Relaxed surfaces of Rh2MnSn (Fm-3m)

Miller indices refer to the conventional cell with roughly a = 6.3 Å. A slab's termination, or an adsorbate's site, needn't be the most stable one. Unless it was free, the lattice is the bulk crystal's, which may come from another functional.

A (331) slab (8 Mn, 16 Rh and 8 Sn atoms, net moment 37.9 μB), relaxed in r2SCAN with the first 12 atoms held:
32
Lattice="4.4215 0 0 2.2108 9.6365 0 0 0 25.4576" pbc="T T F"
Rh 2.211 8.622 10.756
Mn 4.422 7.101 11.115
Rh 2.211 5.579 11.474
Sn 4.422 4.057 11.832
Rh 2.211 2.536 12.191
Mn 4.422 1.014 12.549
Rh 4.422 9.129 12.908
Sn 2.211 7.608 13.267
Rh 4.422 6.086 13.625
Mn 2.211 4.565 13.984
Rh 4.422 3.043 14.343
Sn 2.211 1.522 14.701
Sn 4.422 2.977 7.432
Rh 2.211 4.365 7.448
Rh 2.211 1.535 8.065
Mn 2.211 9.627 8.212
Sn 2.211 6.602 8.814
Rh 4.422 8.124 8.767
Rh 4.422 5.089 9.356
Mn 2.211 3.55 9.729
Rh 4.422 2.023 10.061
Sn 2.211 0.505 10.435
Rh 2.211 9.635 15.054
Mn 4.422 8.13 15.372
Rh 2.211 6.61 15.736
Sn 4.422 5.016 16.238
Rh 2.211 3.581 16.406
Mn 4.422 2.031 16.943
Rh 2.211 0.459 17.078
Rh 4.422 7.197 17.693
Sn 2.211 8.725 17.738
Mn 2.211 5.697 18.154

A (531) slab (10 Mn, 20 Rh and 10 Sn atoms, net moment 48 μB), relaxed in r2SCAN with the first 16 atoms held:
40
Lattice="7.6583 0 0 -1.2764 7.5512 0 0 0 24.6452" pbc="T T F"
Sn 1.276 6.688 10.341
Rh 1.276 1.51 10.605
Mn 0 3.883 10.869
Rh 6.382 6.257 11.134
Sn 6.382 1.079 11.398
Rh 5.106 3.452 11.662
Mn 3.829 5.825 11.926
Rh 3.829 0.647 12.19
Sn 2.553 3.02 12.455
Rh 1.276 5.394 12.719
Mn 1.276 0.216 12.983
Rh 0 2.589 13.247
Sn 6.382 4.962 13.512
Rh 5.106 7.335 13.776
Mn 5.106 2.157 14.04
Rh 3.829 4.531 14.304
Sn 5.006 0.907 7.243
Rh 3.736 3.152 7.677
Mn 2.523 5.598 7.74
Rh 2.574 0.433 8.113
Sn 1.207 2.748 8.08
Rh 0.069 5.108 8.629
Mn -1.262 7.517 8.662
Rh 6.407 2.33 9.035
Sn 5.163 4.747 9.157
Rh 3.868 7.088 9.559
Mn 3.835 1.931 9.862
Rh 2.587 4.303 10.089
Sn 2.527 6.918 14.536
Rh 2.52 1.77 14.803
Mn 1.231 4.143 15.078
Rh -0.03 6.518 15.334
Sn -0.056 1.261 15.769
Rh 6.347 3.652 15.806
Mn 5.092 6.04 16.209
Rh 5.017 0.906 16.275
Sn 3.929 3.283 16.813
Rh 2.53 5.594 16.757
Mn 2.551 0.483 17.121
Rh 1.38 2.911 17.197

A (211) slab (9 Mn, 18 Rh and 9 Sn atoms, net moment 42.8 μB), relaxed in r2SCAN:
36
Lattice="4.4215 0 0 0 10.8304 0 0 0 24.551" pbc="T T F"
Mn 0 0.029 7.237
Sn 0 5.482 7.165
Rh 0 2.856 7.424
Rh 0 8.125 7.35
Sn 2.211 1.838 8.297
Mn 2.211 7.274 8.36
Rh 2.211 4.6 8.472
Rh 2.211 9.994 8.49
Rh 0 0.943 9.732
Sn 0 9.056 9.745
Mn 0 3.651 9.761
Rh 0 6.34 9.751
Mn 2.211 0.023 10.982
Rh 2.211 2.7 10.987
Sn 2.211 5.418 10.992
Rh 2.211 8.122 11.01
Sn 0 1.805 12.276
Rh 0 4.509 12.284
Mn 0 7.22 12.276
Rh 0 9.931 12.267
Rh 2.211 6.319 13.541
Rh 2.211 0.91 13.564
Mn 2.211 3.587 13.569
Sn 2.211 9.023 13.559
Rh 0 2.667 14.819
Sn 0 5.384 14.806
Rh 0 8.101 14.8
Mn 0 10.789 14.79
Rh 2.211 4.446 16.061
Rh 2.211 9.841 16.079
Mn 2.211 7.166 16.191
Sn 2.211 1.772 16.254
Rh 0 0.754 17.127
Rh 0 6.316 17.201
Mn 0 3.581 17.314
Sn 0 8.959 17.386

A (221) slab (10 Mn, 20 Rh and 10 Sn atoms, net moment 47.3 μB), relaxed in r2SCAN with the first 16 atoms held:
40
Lattice="4.4215 0 0 0 13.2645 0 0 0 25.2827" pbc="T T F"
Sn 2.211 0.737 10.818
Mn 0 7.369 10.818
Rh 2.211 5.895 11.339
Rh 0 12.528 11.339
Sn 0 4.422 11.86
Mn 2.211 11.054 11.86
Rh 2.211 2.948 12.381
Rh 0 9.58 12.381
Mn 0 1.474 12.902
Sn 2.211 8.106 12.902
Rh 2.211 0 13.423
Rh 0 6.632 13.423
Mn 2.211 5.158 13.944
Sn 0 11.791 13.944
Rh 0 3.685 14.465
Rh 2.211 10.317 14.465
Rh 2.211 4.272 7.479
Sn 0 2.873 7.611
Rh 2.211 1.505 8.359
Rh 0 7.994 8.472
Sn 2.211 6.628 8.648
Mn 0 13.246 8.696
Rh 0 5.12 9.302
Rh 2.211 11.811 9.399
Sn 0 10.326 9.629
Mn 2.211 3.674 9.832
Rh 0 2.195 10.319
Rh 2.211 8.869 10.32
Mn 0 8.874 14.929
Sn 2.211 2.151 15.11
Rh 0 0.743 15.426
Rh 2.211 7.417 15.47
Sn 0 5.903 16.126
Mn 2.211 12.552 16.125
Rh 2.211 4.48 16.397
Rh 0 11.014 16.427
Mn 0 2.945 16.964
Sn 2.211 9.745 17.232
Rh 0 8.22 17.351
Mn 2.211 6.826 17.967

A (210) slab (8 Mn, 16 Rh and 8 Sn atoms, net moment 38.8 μB), relaxed in r2SCAN with the first 12 atoms held:
32
Lattice="6.253 0 0 -3.1265 6.991 0 0 0 24.8265" pbc="T T F"
Mn 0 5.593 10.666
Sn 3.126 5.593 10.666
Rh -1.563 3.496 11.365
Rh 1.563 3.496 11.365
Mn 0 1.398 12.064
Sn 3.126 1.398 12.064
Rh -1.563 6.292 12.763
Rh 1.563 6.292 12.763
Sn 0 4.195 13.462
Mn 3.126 4.195 13.462
Rh 1.563 2.097 14.161
Rh 4.69 2.097 14.161
Rh 1.631 2.021 7.394
Rh 4.622 2.021 7.394
Sn 0 6.893 7.735
Mn 0 0.014 7.849
Rh -1.557 4.961 8.656
Rh 1.557 4.961 8.656
Sn 0 2.856 9.234
Mn 3.126 2.841 9.252
Rh 1.571 0.71 9.98
Rh 4.682 0.71 9.98
Mn 0 6.954 14.826
Sn 3.126 6.967 14.825
Rh -1.57 4.82 15.577
Rh 1.57 4.82 15.577
Mn 0 2.765 16.378
Sn 3.126 2.758 16.391
Rh 1.59 0.641 16.793
Rh 4.663 0.641 16.793
Mn 3.126 5.704 17.566
Sn 0 5.674 17.653

A (210) slab (16 Mn, 32 Rh and 16 Sn atoms, net moment 78 μB), relaxed in r2SCAN:
64
Lattice="6.253 0 0 0 13.982 0 0 0 25.5256" pbc="T T F"
Rh 1.628 2.067 7.411
Rh 4.625 2.067 7.411
Sn 3.126 13.924 7.717
Mn 0 0.035 7.856
Sn 0 6.904 7.858
Mn 3.126 6.907 7.937
Rh 1.571 4.945 8.664
Rh 4.682 4.945 8.664
Rh 1.609 11.989 8.705
Rh 4.644 11.989 8.705
Sn 3.126 9.848 9.104
Mn 0 9.864 9.14
Mn 3.126 2.836 9.285
Sn 0 2.862 9.267
Rh 1.567 7.763 9.927
Rh 4.686 7.763 9.927
Rh 1.567 0.729 9.981
Rh 4.686 0.729 9.981
Mn 0 5.635 10.662
Sn 3.126 5.62 10.683
Sn 0 12.598 10.673
Mn 3.126 12.61 10.686
Rh 1.571 10.47 11.343
Rh 4.682 10.47 11.343
Rh 1.556 3.513 11.398
Rh 4.696 3.513 11.398
Mn 0 1.399 12.046
Sn 3.126 1.399 12.044
Sn 0 8.406 12.064
Mn 3.126 8.41 12.056
Rh 1.563 6.304 12.762
Rh 4.69 6.304 12.762
Rh 1.563 13.271 12.763
Rh 4.69 13.271 12.763
Sn 0 4.194 13.481
Mn 3.126 4.193 13.479
Mn 0 11.165 13.469
Sn 3.126 11.169 13.462
Rh 1.57 2.08 14.128
Rh 4.683 2.08 14.128
Rh 1.556 9.104 14.183
Rh 4.697 9.104 14.183
Mn 0 6.965 14.84
Sn 0 13.955 14.843
Sn 3.126 6.977 14.852
Mn 3.126 13.94 14.864
Rh 1.559 4.864 15.545
Rh 4.694 4.864 15.545
Rh 1.56 11.812 15.598
Rh 4.693 11.812 15.598
Mn 0 2.756 16.24
Sn 3.126 2.731 16.259
Sn 0 9.727 16.421
Mn 3.126 9.711 16.385
Rh 1.517 7.586 16.821
Rh 4.736 7.586 16.821
Rh 1.555 0.647 16.861
Rh 4.698 0.647 16.861
Mn 0 12.667 17.589
Mn 3.126 5.557 17.669
Sn 3.126 12.671 17.668
Sn 0 5.651 17.808
Rh 1.498 3.525 18.114
Rh 4.755 3.525 18.114

A (311) slab (12 Mn, 24 Rh and 12 Sn atoms, net moment 58 μB), relaxed in r2SCAN:
48
Lattice="7.6583 0 0 2.5528 8.4665 0 0 0 25.652" pbc="T T F"
Sn 2.532 3.863 7.256
Rh 6.567 0.314 7.875
Rh 7.752 4.592 7.864
Mn 3.881 1.112 8.133
Mn 5.104 5.423 8.127
Rh 1.378 1.929 8.655
Rh 2.589 6.116 8.66
Sn 6.42 2.67 8.932
Sn 7.642 6.936 8.923
Rh 3.904 3.438 9.54
Rh 5.15 7.692 9.548
Mn 1.318 4.219 10.03
Mn 2.624 8.449 10.006
Rh 5.14 0.769 10.467
Rh 6.395 4.987 10.454
Sn 2.562 1.53 10.947
Sn 3.834 5.782 10.938
Rh 7.648 2.306 11.411
Rh 8.922 6.553 11.408
Mn 5.129 3.068 11.876
Mn 6.396 7.31 11.856
Rh 2.562 3.848 12.367
Rh 3.822 8.083 12.393
Sn 6.38 0.382 12.832
Sn 7.66 4.621 12.82
Rh 3.82 1.155 13.285
Rh 5.113 5.387 13.259
Mn 1.252 1.935 13.776
Mn 2.539 6.159 13.796
Rh 6.392 2.697 14.241
Rh 7.67 6.917 14.244
Sn 3.82 3.473 14.705
Sn 5.1 7.687 14.714
Rh 7.646 0.016 15.198
Rh 8.9 4.234 15.185
Mn 5.064 0.784 15.622
Mn 6.311 5.02 15.646
Rh 2.478 1.565 16.112
Rh 3.784 5.778 16.104
Sn 7.62 2.333 16.72
Sn 8.951 6.533 16.729
Rh 5.004 3.074 16.997
Rh 6.346 7.354 16.992
Mn 2.501 3.891 17.519
Mn 3.83 8.047 17.525
Rh 6.288 0.411 17.788
Rh 7.473 4.689 17.777
Sn 3.85 1.14 18.396

A (310) slab (11 Mn, 22 Rh and 11 Sn atoms, net moment 55.1 μB), relaxed in r2SCAN:
44
Lattice="6.253 0 0 0 9.8868 0 0 0 24.2268" pbc="T T F"
Sn 3.126 9.774 7.143
Mn 0 9.783 7.229
Rh 1.495 5.048 7.392
Rh 4.758 5.048 7.392
Sn 0 2.999 8.011
Mn 3.126 3.085 8.053
Rh 1.556 7.959 8.245
Rh 4.697 7.959 8.245
Rh 1.559 1.051 9.057
Rh 4.694 1.051 9.057
Mn 0 5.981 9.195
Sn 3.126 5.996 9.171
Rh 1.56 3.951 10.127
Rh 4.693 3.951 10.127
Sn 0 8.924 10.144
Mn 3.126 8.933 10.122
Mn 0 1.983 11.074
Sn 3.126 1.965 11.071
Rh 1.569 6.939 11.181
Rh 4.684 6.939 11.181
Rh 1.564 0 12.113
Rh 4.689 0 12.113
Sn 0 4.943 12.113
Mn 3.126 4.943 12.113
Rh 1.569 2.947 13.046
Rh 4.684 2.947 13.046
Mn 0 7.903 13.153
Sn 3.126 7.922 13.156
Sn 0 0.963 14.083
Mn 3.126 0.954 14.105
Rh 1.56 5.936 14.1
Rh 4.693 5.936 14.1
Mn 0 3.906 15.032
Sn 3.126 3.891 15.056
Rh 1.559 8.836 15.17
Rh 4.694 8.836 15.17
Rh 1.556 1.928 15.981
Rh 4.697 1.928 15.981
Mn 3.126 6.802 16.173
Sn 0 6.887 16.216
Rh 1.495 4.839 16.835
Rh 4.758 4.839 16.835
Mn 0 0.104 16.997
Sn 3.126 0.113 17.083
